Relaxed structures from a DFT study of these cases:
- a parallel bilayer of InSe in AbbA BccB stacking; at +4% biaxial strain, sites lettered from the bottom, anions in capitals
- a parallel bilayer of InSe midway between AbbA BccB and AbbA CaaC stacking; at +4% biaxial strain, sites lettered from the bottom, anions in capitals
- a parallel bilayer of InSe in AbbA AbbA stacking; at +4% biaxial strain, sites lettered from the bottom, anions in capitals
- a parallel bilayer of InSe sliding from AbbA BccB to AbbA CaaC stacking; at +4% biaxial strain, sites lettered from the bottom, anions in capitals
- a parallel bilayer of InSe with its upper layer shifted 1/6 of the cell's long diagonal from AbbA AbbA stacking; at +4% biaxial strain, sites lettered from the bottom, anions in capitals
- a parallel bilayer of InSe with its upper layer shifted 5/12 of the cell's long diagonal from AbbA AbbA stacking; at +4% biaxial strain, sites lettered from the bottom, anions in capitals

They can include metastable forms, forms that only their symmetry keeps from distorting, and reference structures, such as a clean host or a free molecule. Many lattices were held, and may come from another functional.

A free-standing sheet (2 In and 2 Se atoms), relaxed in r2SCAN+rVV10:
4
Lattice="3.6073 -2.0827 0 3.6073 2.0827 0 0 0 20" pbc="T T F"
Se 0 0 7.411
In 2.405 0 8.602
In 2.405 0 11.398
Se 0 0 12.589

A free-standing sheet (4 In and 4 Se atoms), relaxed in r2SCAN+rVV10:
8
Lattice="3.6073 -2.0827 0 3.6073 2.0827 0 0 0 28" pbc="T T F"
Se 0 0 6.861
In 2.405 0 8.052
In 2.405 0 10.848
Se 0 0 12.041
Se 0 0 15.959
In 2.405 0 17.152
In 2.405 0 19.948
Se 0 0 21.139

A free-standing sheet (4 In and 4 Se atoms), relaxed in r2SCAN+rVV10 with the layers' lateral shift held:
8
Lattice="3.6073 -2.0827 0 3.6073 2.0827 0 0 0 28" pbc="T T F"
Se 0.029 0 7.052
In 2.434 0 8.243
In 2.379 0 11.038
Se 7.183 0 12.23
Se 1.232 0 15.77
In 3.629 0 16.962
In 3.581 0 19.758
Se 1.177 0 20.948

A free-standing sheet (4 In and 4 Se atoms), relaxed in r2SCAN+rVV10:
8
Lattice="3.6073 -2.0827 0 3.6073 2.0827 0 0 0 28" pbc="T T F"
Se 0 0 7.313
In 2.405 0 8.503
In 2.405 0 11.299
Se 0 0 12.487
Se 2.405 0 15.513
In 4.81 0 16.701
In 4.81 0 19.497
Se 2.405 0 20.687

A free-standing sheet (4 In and 4 Se atoms), relaxed in r2SCAN+rVV10 with the layers' lateral shift held:
8
Lattice="3.6073 -2.0827 0 3.6073 2.0827 0 0 0 28" pbc="T T F"
Se 7.197 0 7.267
In 2.386 0 8.457
In 2.424 0 11.254
Se 0.018 0 12.442
Se 2.992 0 15.558
In 5.405 0 16.747
In 5.421 0 19.543
Se 3.016 0 20.733

A free-standing sheet (4 In and 4 Se atoms), relaxed in r2SCAN+rVV10 with the layers' lateral shift held:
8
Lattice="3.6073 -2.0827 0 3.6073 2.0827 0 0 0 28" pbc="T T F"
Se 7.209 0 7.227
In 2.399 0 8.417
In 2.413 0 11.214
Se 0.003 0 12.403
Se 3.61 0 15.597
In 6.02 0 16.786
In 6.006 0 19.583
Se 3.602 0 20.773

A free-standing sheet (2 In and 2 Se atoms), relaxed in r2SCAN+rVV10:
4
Lattice="3.582 -2.0827 0 3.582 2.0827 0 0 0 20" pbc="T T F"
Se 7.161 0 7.403
In 2.391 0 8.602
In 2.391 0 11.398
Se 7.161 0 12.597

A free-standing sheet (2 In and 2 Se atoms), relaxed in r2SCAN+rVV10:
4
Lattice="3.6325 -2.0827 0 3.6325 2.0827 0 0 0 20" pbc="T T F"
Se 0.003 0 7.419
In 2.419 0 8.602
In 2.419 0 11.398
Se 0.003 0 12.581

A free-standing sheet (2 In and 2 Se atoms), relaxed in rev-vdW-DF2:
4
Lattice="3.6339 -2.0981 0 3.6339 2.0981 0 0 0 20" pbc="T T F"
Se 0 0 7.382
In 2.423 0 8.593
In 2.423 0 11.407
Se 0 0 12.618

A free-standing sheet (4 In and 4 Se atoms), relaxed in rev-vdW-DF2:
8
Lattice="3.6339 -2.0981 0 3.6339 2.0981 0 0 0 28" pbc="T T F"
Se 0 0 6.864
In 2.423 0 8.074
In 2.423 0 10.889
Se 0 0 12.105
Se 0 0 15.895
In 2.423 0 17.111
In 2.423 0 19.926
Se 0 0 21.136

A free-standing sheet (4 In and 4 Se atoms), relaxed in rev-vdW-DF2 with the layers' lateral shift held:
8
Lattice="3.6339 -2.0981 0 3.6339 2.0981 0 0 0 28" pbc="T T F"
Se 0.034 0 7.055
In 2.458 0 8.264
In 2.391 0 11.079
Se 7.23 0 12.293
Se 1.246 0 15.707
In 3.659 0 16.921
In 3.604 0 19.736
Se 1.182 0 20.945

A free-standing sheet (4 In and 4 Se atoms), relaxed in rev-vdW-DF2:
8
Lattice="3.6339 -2.0981 0 3.6339 2.0981 0 0 0 28" pbc="T T F"
Se 0 0 7.31
In 2.423 0 8.519
In 2.423 0 11.334
Se 0 0 12.545
Se 2.423 0 15.456
In 4.845 0 16.666
In 4.845 0 19.48
Se 2.423 0 20.69

A free-standing sheet (4 In and 4 Se atoms), relaxed in rev-vdW-DF2 with the layers' lateral shift held:
8
Lattice="3.6339 -2.0981 0 3.6339 2.0981 0 0 0 28" pbc="T T F"
Se 7.247 0 7.264
In 2.4 0 8.473
In 2.445 0 11.289
Se 0.021 0 12.5
Se 3.012 0 15.5
In 5.444 0 16.711
In 5.463 0 19.526
Se 3.04 0 20.736

A free-standing sheet (4 In and 4 Se atoms), relaxed in rev-vdW-DF2 with the layers' lateral shift held:
8
Lattice="3.6339 -2.0981 0 3.6339 2.0981 0 0 0 28" pbc="T T F"
Se 7.26 0 7.223
In 2.414 0 8.432
In 2.434 0 11.247
Se 0.005 0 12.46
Se 3.639 0 15.54
In 6.068 0 16.753
In 6.048 0 19.568
Se 3.626 0 20.777

A free-standing sheet (2 In and 2 Se atoms), relaxed in rev-vdW-DF2:
4
Lattice="3.6085 -2.0981 0 3.6085 2.0981 0 0 0 20" pbc="T T F"
Se 7.214 0 7.374
In 2.408 0 8.594
In 2.408 0 11.406
Se 7.214 0 12.626

A free-standing sheet (2 In and 2 Se atoms), relaxed in rev-vdW-DF2:
4
Lattice="3.6594 -2.0981 0 3.6594 2.0981 0 0 0 20" pbc="T T F"
Se 0.003 0 7.39
In 2.437 0 8.593
In 2.437 0 11.407
Se 0.003 0 12.61

A free-standing sheet (2 In and 2 Se atoms), relaxed in optB86b-vdW:
4
Lattice="3.6224 -2.0914 0 3.6224 2.0914 0 0 0 20" pbc="T T F"
Se 0 0 7.38
In 2.415 0 8.596
In 2.415 0 11.404
Se 0 0 12.62

A free-standing sheet (4 In and 4 Se atoms), relaxed in optB86b-vdW:
8
Lattice="3.6224 -2.0914 0 3.6224 2.0914 0 0 0 28" pbc="T T F"
Se 0 0 6.866
In 2.415 0 8.081
In 2.415 0 10.89
Se 0 0 12.11
Se 0 0 15.89
In 2.415 0 17.11
In 2.415 0 19.919
Se 0 0 21.134

A free-standing sheet (4 In and 4 Se atoms), relaxed in optB86b-vdW with the layers' lateral shift held:
8
Lattice="3.6224 -2.0914 0 3.6224 2.0914 0 0 0 28" pbc="T T F"
Se 0.037 0 7.055
In 2.453 0 8.27
In 2.381 0 11.078
Se 7.204 0 12.297
Se 1.245 0 15.703
In 3.65 0 16.922
In 3.59 0 19.73
Se 1.175 0 20.945

A free-standing sheet (4 In and 4 Se atoms), relaxed in optB86b-vdW:
8
Lattice="3.6224 -2.0914 0 3.6224 2.0914 0 0 0 28" pbc="T T F"
Se 0 0 7.306
In 2.415 0 8.52
In 2.415 0 11.329
Se 0 0 12.545
Se 2.415 0 15.456
In 4.83 0 16.671
In 4.83 0 19.479
Se 2.415 0 20.694

A free-standing sheet (4 In and 4 Se atoms), relaxed in optB86b-vdW with the layers' lateral shift held:
8
Lattice="3.6224 -2.0914 0 3.6224 2.0914 0 0 0 28" pbc="T T F"
Se 7.223 0 7.26
In 2.392 0 8.475
In 2.438 0 11.284
Se 0.022 0 12.5
Se 3.001 0 15.5
In 5.426 0 16.716
In 5.446 0 19.525
Se 3.031 0 20.74

A free-standing sheet (4 In and 4 Se atoms), relaxed in optB86b-vdW with the layers' lateral shift held:
8
Lattice="3.6224 -2.0914 0 3.6224 2.0914 0 0 0 28" pbc="T T F"
Se 7.238 0 7.222
In 2.407 0 8.436
In 2.426 0 11.245
Se 0.004 0 12.462
Se 3.627 0 15.538
In 6.048 0 16.755
In 6.03 0 19.564
Se 3.615 0 20.778

A free-standing sheet (2 In and 2 Se atoms), relaxed in optB86b-vdW:
4
Lattice="3.5971 -2.0914 0 3.5971 2.0914 0 0 0 20" pbc="T T F"
Se 7.191 0 7.372
In 2.401 0 8.597
In 2.401 0 11.403
Se 7.191 0 12.628

A free-standing sheet (2 In and 2 Se atoms), relaxed in optB86b-vdW:
4
Lattice="3.6478 -2.0914 0 3.6478 2.0914 0 0 0 20" pbc="T T F"
Se 0.003 0 7.388
In 2.429 0 8.596
In 2.429 0 11.404
Se 0.003 0 12.612

A free-standing sheet (2 In and 2 Se atoms), relaxed in LDA:
4
Lattice="3.5588 -2.0547 0 3.5588 2.0547 0 0 0 20" pbc="T T F"
Se 0 0 7.434
In 2.373 0 8.625
In 2.373 0 11.375
Se 0 0 12.566

A free-standing sheet (4 In and 4 Se atoms), relaxed in LDA:
8
Lattice="3.5588 -2.0547 0 3.5588 2.0547 0 0 0 28" pbc="T T F"
Se 0 0 7.004
In 2.373 0 8.194
In 2.373 0 10.944
Se 0 0 12.142
Se 0 0 15.858
In 2.373 0 17.056
In 2.373 0 19.806
Se 0 0 20.996

A free-standing sheet (4 In and 4 Se atoms), relaxed in LDA with the layers' lateral shift held:
8
Lattice="3.5588 -2.0547 0 3.5588 2.0547 0 0 0 28" pbc="T T F"
Se 0.025 0 7.195
In 2.398 0 8.385
In 2.35 0 11.136
Se 7.09 0 12.333
Se 1.21 0 15.667
In 3.575 0 16.864
In 3.539 0 19.615
Se 1.166 0 20.805

A free-standing sheet (4 In and 4 Se atoms), relaxed in LDA:
8
Lattice="3.5588 -2.0547 0 3.5588 2.0547 0 0 0 28" pbc="T T F"
Se 0 0 7.483
In 2.373 0 8.673
In 2.373 0 11.425
Se 0 0 12.619
Se 2.373 0 15.381
In 4.745 0 16.575
In 4.745 0 19.327
Se 2.373 0 20.517

A free-standing sheet (4 In and 4 Se atoms), relaxed in LDA with the layers' lateral shift held:
8
Lattice="3.5588 -2.0547 0 3.5588 2.0547 0 0 0 28" pbc="T T F"
Se 7.096 0 7.437
In 2.351 0 8.627
In 2.395 0 11.379
Se 0.021 0 12.573
Se 2.951 0 15.426
In 5.333 0 16.621
In 5.348 0 19.373
Se 2.976 0 20.563

A free-standing sheet (4 In and 4 Se atoms), relaxed in LDA with the layers' lateral shift held:
8
Lattice="3.5588 -2.0547 0 3.5588 2.0547 0 0 0 28" pbc="T T F"
Se 7.111 0 7.393
In 2.366 0 8.583
In 2.382 0 11.334
Se 0.003 0 12.53
Se 3.562 0 15.47
In 5.941 0 16.666
In 5.925 0 19.417
Se 3.552 0 20.607

A free-standing sheet (2 In and 2 Se atoms), relaxed in LDA:
4
Lattice="3.5339 -2.0547 0 3.5339 2.0547 0 0 0 20" pbc="T T F"
Se 7.065 0 7.426
In 2.359 0 8.626
In 2.359 0 11.374
Se 7.065 0 12.574

A free-standing sheet (2 In and 2 Se atoms), relaxed in LDA:
4
Lattice="3.5838 -2.0547 0 3.5838 2.0547 0 0 0 20" pbc="T T F"
Se 0.003 0 7.442
In 2.387 0 8.625
In 2.387 0 11.375
Se 0.003 0 12.558

A free-standing sheet (4 In and 4 Se atoms), relaxed in r2SCAN+rVV10 with the layers' lateral shift held:
8
Lattice="3.6073 -2.0827 0 3.6073 2.0827 0 0 0 28" pbc="T T F"
Se 3.604 2.054 7.157
In 2.401 -0.03 8.347
In 2.411 0.026 11.143
Se 3.61 -2.049 12.333
Se 3.61 0.487 15.667
In 6.018 0.495 16.857
In 6.008 0.551 19.653
Se 3.604 0.549 20.843
